Relaxed structures: P6/mmm SrPd5(0001) on Fm-3m NiSi2(110)

4 cells of SrPd5(0001) on 5 of NiSi2(110), with [11-20] along [001]; the film is strained by +1.8% and −0.2% in the plane and −0.5% along its normal. The learned potential PET-MAD placed the film on the substrate, for up to three pairs of terminations. DFT then relaxed up to 6 Å on each side of the interface, with the rest of the substrate held and the rest of the film rigid, and the same atoms of each slab alone.

The interface (35 Ni, 60 Pd, 70 Si and 12 Sr atoms), relaxed in r2SCAN+rVV10:
177
Lattice="0 5.3745 0 -19.0019 0 0 0 0 38.4" pbc="T T F"
Si -17.098 1.429 7.075
Si -13.297 1.429 7.075
Si -9.497 1.429 7.075
Si -5.696 1.429 7.075
Si -1.896 1.429 7.075
Si -17.097 3.952 7.073
Si -13.296 3.952 7.073
Si -9.496 3.952 7.073
Si -5.696 3.952 7.073
Si -1.895 3.952 7.073
Ni -18.999 0.004 7.184
Ni -15.198 0.004 7.184
Ni -11.398 0.004 7.184
Ni -7.597 0.004 7.184
Ni -3.797 0.004 7.184
Si -18.999 1.353 8.972
Si -15.199 1.353 8.972
Si -11.399 1.353 8.972
Si -7.598 1.353 8.972
Si -3.798 1.353 8.972
Si -15.2 4.027 8.97
Si -11.4 4.027 8.97
Si -7.599 4.027 8.97
Si -3.799 4.027 8.97
Si 0.002 4.027 8.97
Ni -17.1 2.69 9.123
Ni -13.3 2.69 9.123
Ni -9.499 2.69 9.123
Ni -5.699 2.69 9.123
Ni -1.899 2.69 9.123
Ni -15.202 0.001 10.915
Ni -11.401 0.001 10.915
Ni -7.601 0.001 10.915
Ni -3.801 0.001 10.915
Ni 0 0.001 10.915
Si -17.101 1.33 10.921
Si -13.301 1.33 10.921
Si -9.5 1.33 10.921
Si -5.7 1.33 10.921
Si -1.899 1.33 10.921
Si -17.102 4.046 10.923
Si -13.302 4.046 10.923
Si -9.501 4.046 10.923
Si -5.701 4.046 10.923
Si -1.9 4.046 10.923
Si -15.201 1.344 12.8
Si -11.401 1.344 12.8
Si -7.601 1.344 12.8
Si -3.8 1.344 12.8
Si 0 1.344 12.8
Ni -17.102 2.687 12.8
Ni -13.301 2.687 12.8
Ni -9.501 2.687 12.8
Ni -5.701 2.687 12.8
Ni -1.9 2.687 12.8
Si -15.201 4.031 12.8
Si -11.401 4.031 12.8
Si -7.601 4.031 12.8
Si -3.8 4.031 12.8
Si 0 4.031 12.8
Ni -15.202 0.043 14.663
Ni -11.393 0.016 14.684
Ni -0.01 0.016 14.684
Si -9.486 1.342 14.728
Si -5.701 1.27 14.667
Si -1.917 1.342 14.728
Si -17.119 1.384 14.729
Si -13.285 1.384 14.728
Si -9.506 4.007 14.732
Si -5.701 3.993 14.716
Si -1.896 4.007 14.733
Si -17.108 4.073 14.69
Si -13.297 4.074 14.689
Ni -7.615 5.338 14.655
Ni -3.788 5.338 14.655
Si -15.203 1.507 16.536
Ni -5.702 2.562 16.493
Si -7.584 1.253 16.619
Si -3.82 1.253 16.619
Si -18.99 1.39 16.62
Si -11.415 1.391 16.619
Ni -9.486 2.661 16.613
Ni -1.918 2.66 16.613
Ni -17.125 2.787 16.563
Ni -13.281 2.787 16.562
Si -7.562 3.928 16.586
Si -3.842 3.928 16.586
Si -15.203 4.114 16.597
Si -11.356 4.063 16.652
Si -0.048 4.063 16.653
Ni -15.203 0.22 18.268
Ni -11.33 0.069 18.41
Ni -0.076 0.068 18.411
Ni -7.464 5.216 18.351
Ni -3.944 5.217 18.351
Si -9.33 1.217 18.529
Si -2.078 1.216 18.53
Si -5.703 3.7 18.504
Si -17.061 4.276 18.478
Si -13.345 4.275 18.478
Si -17.143 1.498 18.563
Si -13.264 1.498 18.561
Si -9.584 3.938 18.634
Si -1.824 3.938 18.636
Si -5.706 1.372 19.089
Pd -10.486 2.227 20.262
Pd -0.928 2.227 20.265
Pd -7.801 1.264 20.404
Pd -3.612 1.264 20.404
Pd -17.381 3.031 20.362
Pd -13.037 3.03 20.363
Pd -8.258 3.848 20.515
Pd -3.154 3.849 20.515
Pd -15.208 4.562 20.49
Pd -5.706 4.831 20.511
Pd -17.724 0.382 20.597
Pd -12.691 0.38 20.595
Pd -18.436 2.112 22.639
Pd -11.982 2.11 22.639
Pd -8.942 2.175 22.635
Pd -2.474 2.176 22.635
Sr -15.209 1.824 22.663
Pd -16.747 4.481 22.693
Pd -13.67 4.482 22.692
Sr -10.442 4.83 22.729
Sr -0.973 4.831 22.731
Pd -7.286 5.04 22.671
Pd -4.128 5.04 22.671
Sr -5.708 2.324 22.835
Pd -17.604 0.711 24.802
Pd -12.814 0.711 24.802
Pd -8.099 3.525 24.824
Pd -3.317 3.525 24.824
Pd -8.075 0.842 24.872
Pd -3.342 0.842 24.872
Pd -10.453 2.116 24.868
Pd -0.963 2.117 24.868
Pd -17.594 3.4 24.894
Pd -12.824 3.4 24.894
Pd -15.209 4.753 24.876
Pd -5.708 4.871 24.856
Sr -15.209 2.119 26.939
Sr -5.708 2.119 26.939
Sr -10.459 4.806 26.939
Sr -0.958 4.806 26.939
Pd -18.379 2.119 27.023
Pd -12.039 2.119 27.023
Pd -8.878 2.119 27.023
Pd -2.538 2.119 27.023
Pd -16.789 4.807 27.023
Pd -13.628 4.807 27.023
Pd -7.288 4.807 27.023
Pd -4.127 4.807 27.023
Pd -17.583 0.777 29.181
Pd -12.831 0.776 29.18
Pd -8.082 0.777 29.181
Pd -3.33 0.776 29.18
Pd -10.458 2.119 29.19
Pd -0.957 2.119 29.19
Pd -17.582 3.463 29.18
Pd -12.833 3.464 29.181
Pd -8.081 3.463 29.18
Pd -3.332 3.464 29.181
Pd -15.208 4.807 29.19
Pd -5.707 4.807 29.19
Sr -15.21 2.123 31.061
Sr -5.709 2.123 31.061
Sr -10.459 4.81 31.061
Sr -0.958 4.81 31.061
Pd -18.352 2.124 31.38
Pd -12.066 2.123 31.38
Pd -8.851 2.124 31.38
Pd -2.566 2.123 31.38
Pd -16.817 4.81 31.38
Pd -13.602 4.811 31.38
Pd -7.316 4.81 31.38
Pd -4.101 4.811 31.38

The strained slab of P6/mmm SrPd5(0001) alone (60 Pd and 12 Sr atoms), relaxed in r2SCAN+rVV10:
72
Lattice="0 5.3745 0 -19.0019 0 0 0 0 24" pbc="T T F"
Pd -17.585 0.764 6.595
Pd -12.841 0.765 6.595
Pd -8.084 0.764 6.595
Pd -3.341 0.765 6.595
Pd -10.463 2.104 6.62
Pd -0.962 2.104 6.62
Pd -17.592 3.452 6.595
Pd -12.835 3.452 6.595
Pd -8.091 3.452 6.595
Pd -3.334 3.452 6.595
Pd -15.213 4.791 6.62
Pd -5.712 4.791 6.62
Sr -15.213 2.106 8.593
Sr -5.713 2.106 8.593
Sr -10.463 4.793 8.593
Sr -0.962 4.793 8.593
Pd -18.368 2.106 8.767
Pd -12.058 2.106 8.767
Pd -8.868 2.106 8.767
Pd -2.557 2.106 8.767
Pd -16.808 4.793 8.767
Pd -13.618 4.793 8.767
Pd -7.307 4.793 8.767
Pd -4.117 4.793 8.767
Pd -17.589 0.761 10.909
Pd -12.838 0.762 10.909
Pd -8.088 0.761 10.909
Pd -3.338 0.762 10.909
Pd -10.463 2.106 10.9
Pd -0.962 2.106 10.9
Pd -17.589 3.449 10.909
Pd -12.839 3.449 10.909
Pd -8.088 3.449 10.909
Pd -3.338 3.449 10.909
Pd -15.214 4.793 10.9
Pd -5.713 4.793 10.9
Sr -15.214 2.104 12.988
Sr -5.713 2.104 12.988
Sr -10.464 4.791 12.988
Sr -0.963 4.791 12.988
Pd -18.384 2.104 13.072
Pd -12.043 2.104 13.072
Pd -8.883 2.104 13.072
Pd -2.542 2.104 13.072
Pd -16.794 4.792 13.072
Pd -13.633 4.792 13.072
Pd -7.293 4.792 13.072
Pd -4.132 4.792 13.072
Pd -17.588 0.762 15.23
Pd -12.836 0.761 15.229
Pd -8.087 0.762 15.23
Pd -3.335 0.761 15.229
Pd -10.463 2.104 15.239
Pd -0.962 2.104 15.239
Pd -17.587 3.448 15.229
Pd -12.838 3.449 15.23
Pd -8.086 3.448 15.229
Pd -3.337 3.449 15.23
Pd -15.213 4.792 15.239
Pd -5.712 4.792 15.239
Sr -15.214 2.108 17.11
Sr -5.713 2.108 17.11
Sr -10.464 4.795 17.11
Sr -0.963 4.795 17.11
Pd -18.357 2.109 17.429
Pd -12.071 2.108 17.429
Pd -8.856 2.109 17.429
Pd -2.57 2.108 17.429
Pd -16.822 4.795 17.429
Pd -13.606 4.796 17.429
Pd -7.321 4.795 17.429
Pd -4.105 4.796 17.429

The interface (35 Ni, 60 Pd, 70 Si and 12 Sr atoms), relaxed in r2SCAN+rVV10:
177
Lattice="0 5.3745 0 -19.0019 0 0 0 0 38.4" pbc="T T F"
Si -17.098 1.429 7.044
Si -13.297 1.429 7.044
Si -9.497 1.429 7.044
Si -5.696 1.429 7.044
Si -1.896 1.429 7.044
Si -17.097 3.952 7.042
Si -13.296 3.952 7.042
Si -9.496 3.952 7.042
Si -5.696 3.952 7.042
Si -1.895 3.952 7.042
Ni -18.999 0.004 7.154
Ni -15.198 0.004 7.154
Ni -11.398 0.004 7.154
Ni -7.597 0.004 7.154
Ni -3.797 0.004 7.154
Si -18.999 1.353 8.941
Si -15.199 1.353 8.941
Si -11.399 1.353 8.941
Si -7.598 1.353 8.941
Si -3.798 1.353 8.941
Si -15.2 4.027 8.94
Si -11.4 4.027 8.94
Si -7.599 4.027 8.94
Si -3.799 4.027 8.94
Si 0.002 4.027 8.94
Ni -17.1 2.69 9.092
Ni -13.3 2.69 9.092
Ni -9.499 2.69 9.092
Ni -5.699 2.69 9.092
Ni -1.899 2.69 9.092
Ni -15.202 0.001 10.884
Ni -11.401 0.001 10.884
Ni -7.601 0.001 10.884
Ni -3.801 0.001 10.884
Ni 0 0.001 10.884
Si -17.101 1.33 10.89
Si -13.301 1.33 10.89
Si -9.5 1.33 10.89
Si -5.7 1.33 10.89
Si -1.899 1.33 10.89
Si -17.102 4.046 10.892
Si -13.302 4.046 10.892
Si -9.501 4.046 10.892
Si -5.701 4.046 10.892
Si -1.9 4.046 10.892
Si -15.201 1.344 12.769
Si -11.401 1.344 12.769
Si -7.601 1.344 12.769
Si -3.8 1.344 12.769
Si 0 1.344 12.769
Ni -17.102 2.687 12.769
Ni -13.301 2.687 12.769
Ni -9.501 2.687 12.769
Ni -5.701 2.687 12.769
Ni -1.9 2.687 12.769
Si -15.201 4.031 12.769
Si -11.401 4.031 12.769
Si -7.601 4.031 12.769
Si -3.8 4.031 12.769
Si 0 4.031 12.769
Ni -11.398 0 14.628
Ni -7.606 0 14.628
Si -9.502 1.341 14.647
Si -9.502 4.034 14.647
Ni -15.201 0 14.65
Ni -3.802 0 14.65
Ni -0.001 0 14.682
Si -13.297 1.335 14.659
Si -5.707 1.335 14.659
Si -17.09 1.354 14.712
Si -1.913 1.354 14.712
Si -17.09 4.021 14.712
Si -13.297 4.039 14.659
Si -5.707 4.039 14.659
Si -1.913 4.021 14.713
Ni -13.235 2.687 16.477
Ni -9.503 2.687 16.487
Ni -5.77 2.687 16.477
Si -15.14 1.349 16.616
Si -11.367 1.324 16.555
Si -7.638 1.324 16.555
Si -3.865 1.349 16.616
Si -0.001 1.405 16.603
Ni -17.046 2.687 16.594
Ni -1.958 2.687 16.595
Si -15.14 4.025 16.615
Si -3.865 4.025 16.615
Si -0.001 3.97 16.603
Si -11.367 4.051 16.555
Si -7.638 4.051 16.555
Ni -0.002 0 18.281
Ni -14.963 0 18.362
Ni -11.281 0 18.375
Ni -7.727 0 18.374
Ni -4.044 0 18.361
Si -13.096 1.466 18.508
Si -9.504 1.467 18.503
Si -5.91 1.465 18.508
Si -13.096 3.908 18.508
Si -9.504 3.908 18.503
Si -5.911 3.908 18.508
Si -17.039 1.289 18.595
Si -1.968 1.288 18.596
Si -17.039 4.086 18.595
Si -1.968 4.087 18.596
Pd -11.06 2.688 20.046
Pd -7.953 2.689 20.048
Pd -12.934 0 20.396
Pd -6.078 0 20.396
Pd -17.425 2.687 20.44
Pd -1.591 2.687 20.441
Pd -16.128 0 20.551
Pd -2.888 0 20.553
Sr -14.411 2.687 21.155
Sr -4.604 2.687 21.159
Sr -9.507 0 21.267
Sr -0.007 0 21.296
Pd -11.92 1.356 22.605
Pd -7.096 1.356 22.606
Pd -9.508 2.688 22.621
Pd -11.92 4.019 22.606
Pd -7.096 4.019 22.605
Pd -14.287 0 22.751
Pd -4.729 0 22.753
Pd -16.655 1.351 22.818
Pd -2.361 1.351 22.819
Pd -0.007 2.687 22.779
Pd -16.655 4.024 22.818
Pd -2.361 4.024 22.82
Pd -11.088 2.687 24.847
Pd -7.929 2.688 24.847
Pd -12.625 0.001 24.875
Pd -6.394 0 24.876
Pd -15.846 0 24.955
Pd -3.169 0.001 24.956
Pd -17.436 2.688 24.964
Pd -1.58 2.687 24.965
Sr -9.509 0 25.113
Sr -0.007 0 25.146
Sr -14.232 2.687 25.092
Sr -4.785 2.688 25.094
Pd -14.259 0.001 27.108
Pd -4.758 0.001 27.108
Pd -16.637 1.343 27.101
Pd -11.88 1.342 27.103
Pd -7.136 1.343 27.101
Pd -2.379 1.342 27.103
Pd -9.508 2.688 27.108
Pd -0.007 2.688 27.108
Pd -16.63 4.029 27.103
Pd -11.886 4.03 27.101
Pd -7.129 4.029 27.103
Pd -2.385 4.03 27.101
Pd -15.845 0.004 29.253
Pd -12.665 0.004 29.252
Pd -6.344 0.004 29.253
Pd -3.164 0.004 29.252
Pd -17.415 2.691 29.252
Pd -11.095 2.691 29.253
Pd -7.914 2.691 29.252
Pd -1.594 2.691 29.253
Sr -9.505 0.004 29.355
Sr -0.004 0.004 29.355
Sr -14.256 2.691 29.355
Sr -4.755 2.691 29.355
Pd -14.261 0.008 31.419
Pd -4.76 0.008 31.419
Pd -16.641 1.346 31.438
Pd -11.881 1.347 31.439
Pd -7.14 1.346 31.438
Pd -2.38 1.347 31.439
Pd -9.511 2.695 31.419
Pd -0.009 2.695 31.419
Pd -16.632 4.034 31.439
Pd -11.891 4.033 31.438
Pd -7.131 4.034 31.439
Pd -2.39 4.033 31.438

The strained slab of P6/mmm SrPd5(0001) alone (60 Pd and 12 Sr atoms), relaxed in r2SCAN+rVV10:
72
Lattice="0 5.3745 0 -19.0019 0 0 0 0 24" pbc="T T F"
Pd -15.871 0.009 6.555
Pd -12.648 0.002 6.555
Pd -6.368 0.002 6.555
Pd -3.149 0.007 6.555
Pd -17.396 2.677 6.555
Pd -11.121 2.688 6.554
Pd -7.897 2.688 6.554
Pd -1.621 2.678 6.555
Sr -9.509 0.001 6.896
Sr -14.259 2.69 6.896
Sr -4.759 2.69 6.896
Sr -0.008 5.368 6.9
Pd -14.26 0 8.76
Pd -4.759 0 8.761
Pd -16.635 1.343 8.776
Pd -11.884 1.344 8.771
Pd -7.134 1.344 8.771
Pd -2.383 1.342 8.774
Pd -9.509 2.688 8.76
Pd -0.009 2.686 8.759
Pd -16.634 4.03 8.768
Pd -11.884 4.031 8.771
Pd -7.134 4.031 8.771
Pd -2.384 4.029 8.769
Pd -12.68 0 10.929
Pd -17.431 2.69 10.929
Pd -11.091 2.687 10.929
Pd -7.93 2.688 10.929
Pd -1.589 2.688 10.929
Pd -15.841 5.371 10.929
Pd -6.341 5.373 10.929
Pd -3.179 5.372 10.929
Sr -0.009 0.001 11.015
Sr -14.261 2.685 11.012
Sr -4.76 2.686 11.013
Sr -9.51 5.374 11.013
Pd -16.639 1.341 13.09
Pd -11.882 1.34 13.092
Pd -7.138 1.341 13.09
Pd -2.381 1.34 13.092
Pd -9.511 2.687 13.097
Pd -0.01 2.687 13.097
Pd -16.633 4.027 13.092
Pd -11.889 4.028 13.09
Pd -7.132 4.027 13.092
Pd -2.388 4.028 13.09
Pd -14.261 5.374 13.097
Pd -4.76 5.374 13.097
Pd -15.848 0.002 15.242
Pd -12.668 0.002 15.242
Pd -6.347 0.002 15.242
Pd -3.167 0.002 15.242
Pd -17.418 2.689 15.242
Pd -11.098 2.689 15.242
Pd -7.917 2.689 15.242
Pd -1.597 2.689 15.242
Sr -9.508 0.002 15.344
Sr -0.007 0.002 15.344
Sr -14.258 2.689 15.344
Sr -4.757 2.689 15.344
Pd -14.264 0.006 17.408
Pd -4.763 0.006 17.408
Pd -16.644 1.344 17.428
Pd -11.884 1.345 17.429
Pd -7.143 1.344 17.428
Pd -2.383 1.345 17.429
Pd -9.513 2.693 17.408
Pd -0.012 2.693 17.408
Pd -16.634 4.032 17.429
Pd -11.893 4.031 17.428
Pd -7.133 4.032 17.429
Pd -2.392 4.031 17.428
